Relaxed structures from a DFT study of Pd on Pt's site in free-standing monolayer 1T-PtS2

They can include metastable forms and reference structures, such as a clean host or a free molecule. Learned potentials proposed many of the starting structures, and made any amorphous part.

A slab (PdPt24S50), relaxed in rev-vdW-DF2:
75
Lattice="17.756 0 0 -8.878 15.3771 0 0 0 18" pbc="T T F"
S 1.776 1.026 7.754
S 5.324 1.025 7.756
S 8.877 1.025 7.755
S 12.432 1.025 7.754
S 15.98 1.027 7.752
S 0 4.099 7.756
S 3.55 4.098 7.756
S 7.102 4.1 7.756
S 10.654 4.101 7.755
S 14.207 4.098 7.755
S -1.776 7.175 7.754
S 1.776 7.175 7.754
S 5.326 7.175 7.755
S 8.878 7.176 7.755
S 12.429 7.176 7.755
S -3.552 10.252 7.754
S 0 10.252 7.753
S 3.552 10.251 7.752
S 7.104 10.253 7.752
S 10.653 10.254 7.755
S -5.328 13.328 7.755
S -1.777 13.328 7.754
S 1.776 13.328 7.752
S 5.328 13.328 7.751
S 8.879 13.328 7.751
Pd 0 0.001 9.001
Pt 3.548 0 9
Pt 7.101 0 9
Pt 10.655 0 8.998
Pt 14.208 0 8.998
Pt -1.774 3.072 9
Pt 1.774 3.072 9.001
Pt 5.326 3.075 9.001
Pt 8.878 3.075 9
Pt 12.43 3.075 8.999
Pt -3.55 6.149 8.999
Pt 0 6.15 8.998
Pt 3.55 6.149 8.999
Pt 7.102 6.151 9
Pt 10.654 6.151 9
Pt -5.328 9.228 8.999
Pt -1.776 9.226 8.998
Pt 1.776 9.226 8.997
Pt 5.328 9.228 8.997
Pt 8.878 9.227 8.999
Pt -7.104 12.306 8.999
Pt -3.552 12.302 8.999
Pt 0 12.302 8.997
Pt 3.552 12.302 8.996
Pt 7.105 12.305 8.996
S 3.551 2.05 10.246
S 7.102 2.05 10.245
S 10.654 2.05 10.244
S 14.205 2.049 10.244
S 0 2.051 10.249
S -1.775 5.124 10.244
S 1.774 5.124 10.244
S 5.327 5.126 10.245
S 8.878 5.126 10.244
S 12.43 5.125 10.244
S -3.551 8.201 10.243
S 0 8.201 10.242
S 3.552 8.202 10.242
S 7.102 8.202 10.243
S 10.653 8.202 10.244
S -5.328 11.278 10.243
S -1.776 11.277 10.243
S 1.777 11.277 10.241
S 5.329 11.279 10.24
S 8.877 11.278 10.243
S -7.102 14.352 10.248
S -3.553 14.352 10.244
S 0.001 14.352 10.243
S 3.554 14.352 10.241
S 7.101 14.351 10.246

A slab (PdPt24S50, charge -1, net moment 1 μB), relaxed in rev-vdW-DF2:
75
Lattice="17.756 0 0 -8.878 15.3771 0 0 0 18" pbc="T T F"
S 8.877 1.036 7.747
S 12.419 1.034 7.74
S 15.87 1.089 7.667
S 0.001 4.095 7.749
S 14.192 4.106 7.74
S 1.779 7.172 7.748
S 12.419 7.171 7.747
S 0.002 10.25 7.748
S 3.556 10.25 7.749
S 5.332 13.329 7.749
S 1.792 1.007 7.775
S 5.325 1.028 7.76
S 3.555 4.095 7.76
S 7.097 4.103 7.764
S 10.644 4.106 7.752
S -1.78 7.175 7.752
S 5.329 7.175 7.759
S 8.873 7.179 7.764
S -3.552 10.249 7.763
S 7.109 10.251 7.76
S 10.65 10.251 7.76
S -5.322 13.324 7.778
S -1.774 13.329 7.763
S 1.774 13.331 7.752
S 8.902 13.322 7.775
Pd 0 0 8.999
Pt 7.108 -0.001 9.005
Pt 10.648 0.001 8.997
Pt 14.201 0.008 8.98
Pt 1.771 3.067 9
Pt 5.324 3.073 9.01
Pt 8.874 3.077 9.003
Pt 12.424 3.079 8.989
Pt 15.972 3.075 8.98
Pt -0.001 6.147 8.991
Pt 3.549 6.147 9.001
Pt -3.555 6.156 8.997
Pt 7.1 6.153 9.009
Pt 10.65 6.153 9.003
Pt -5.323 9.222 9.006
Pt -1.772 9.224 8.999
Pt 1.778 9.225 8.993
Pt 5.329 9.23 9.001
Pt 8.879 9.23 9.011
Pt -7.094 12.302 9.021
Pt -3.546 12.299 9.013
Pt 0.004 12.3 8.999
Pt 3.554 12.305 8.991
Pt 7.107 12.31 9.001
Pt -5.323 15.369 9.021
S 7.104 2.046 10.25
S 10.652 2.048 10.239
S -0.024 2.054 10.225
S 14.201 2.053 10.223
S -1.771 5.125 10.241
S 1.769 5.126 10.241
S 12.43 5.128 10.239
S 0.005 8.198 10.238
S 3.549 8.202 10.243
S -1.766 11.271 10.25
S 1.781 11.274 10.238
S 5.323 11.282 10.241
S 3.554 14.349 10.241
S 7.087 14.37 10.225
S 3.546 2.048 10.251
S 5.322 5.127 10.253
S 8.876 5.127 10.254
S -3.541 8.206 10.256
S 7.099 8.205 10.253
S 10.658 8.202 10.25
S -5.315 11.272 10.262
S 8.877 11.282 10.252
S -6.993 14.289 10.333
S -3.541 14.344 10.262
S 0.001 14.341 10.255

A slab (PdPt24S50, charge -2, net moment 2 μB), relaxed in rev-vdW-DF2:
75
Lattice="17.756 0 0 -8.878 15.3771 0 0 0 18" pbc="T T F"
S 5.323 1.032 7.747
S 8.879 1.039 7.732
S 12.434 1.032 7.749
S 1.827 1.055 7.728
S 15.93 1.054 7.733
S 3.555 4.094 7.747
S 7.1 4.099 7.745
S 10.656 4.1 7.746
S 14.202 4.093 7.749
S 5.339 7.169 7.733
S 8.878 7.179 7.747
S 12.417 7.169 7.733
S 7.111 10.252 7.749
S 10.645 10.252 7.748
S 8.877 13.269 7.731
S -0.001 4.099 7.76
S -1.78 7.177 7.76
S 1.78 7.177 7.76
S -3.552 10.247 7.76
S 3.552 10.247 7.761
S 0 10.252 7.757
S -5.328 13.327 7.759
S -1.772 13.33 7.759
S 1.773 13.33 7.76
S 5.327 13.328 7.761
Pd -0.001 0 9.001
Pt 3.547 0 8.998
Pt 7.113 0 8.998
Pt 10.643 0 8.999
Pt 14.209 0 9.002
Pt -1.773 3.071 9.001
Pt 1.774 3.072 8.999
Pt 5.326 3.075 8.996
Pt 8.878 3.075 8.992
Pt 12.43 3.075 8.998
Pt 0 6.15 9.002
Pt -3.556 6.16 9
Pt 3.557 6.16 8.999
Pt 7.102 6.151 8.992
Pt 10.654 6.151 8.993
Pt -5.322 9.217 8.999
Pt -1.776 9.226 9.006
Pt 1.776 9.226 9.006
Pt 5.321 9.217 9
Pt 8.878 9.227 8.998
Pt -7.105 12.306 8.999
Pt -3.552 12.302 9.001
Pt 0 12.302 9.006
Pt 3.552 12.302 9.003
Pt 7.104 12.305 9.001
S 3.551 2.049 10.238
S 7.105 2.047 10.237
S 10.65 2.047 10.238
S 14.206 2.05 10.241
S 5.326 5.13 10.238
S 8.878 5.125 10.242
S 12.43 5.13 10.239
S 7.098 8.199 10.239
S 10.658 8.2 10.239
S -5.323 11.284 10.25
S 8.879 11.278 10.24
S -3.556 14.346 10.249
S 0.001 2.11 10.27
S -1.767 5.126 10.251
S 1.767 5.126 10.25
S -3.539 8.208 10.265
S 0 8.198 10.252
S 3.539 8.208 10.266
S -1.778 11.278 10.252
S 1.777 11.278 10.253
S 5.322 11.283 10.252
S -7.05 14.323 10.268
S -0.001 14.338 10.265
S 3.555 14.345 10.251
S 7.05 14.322 10.272
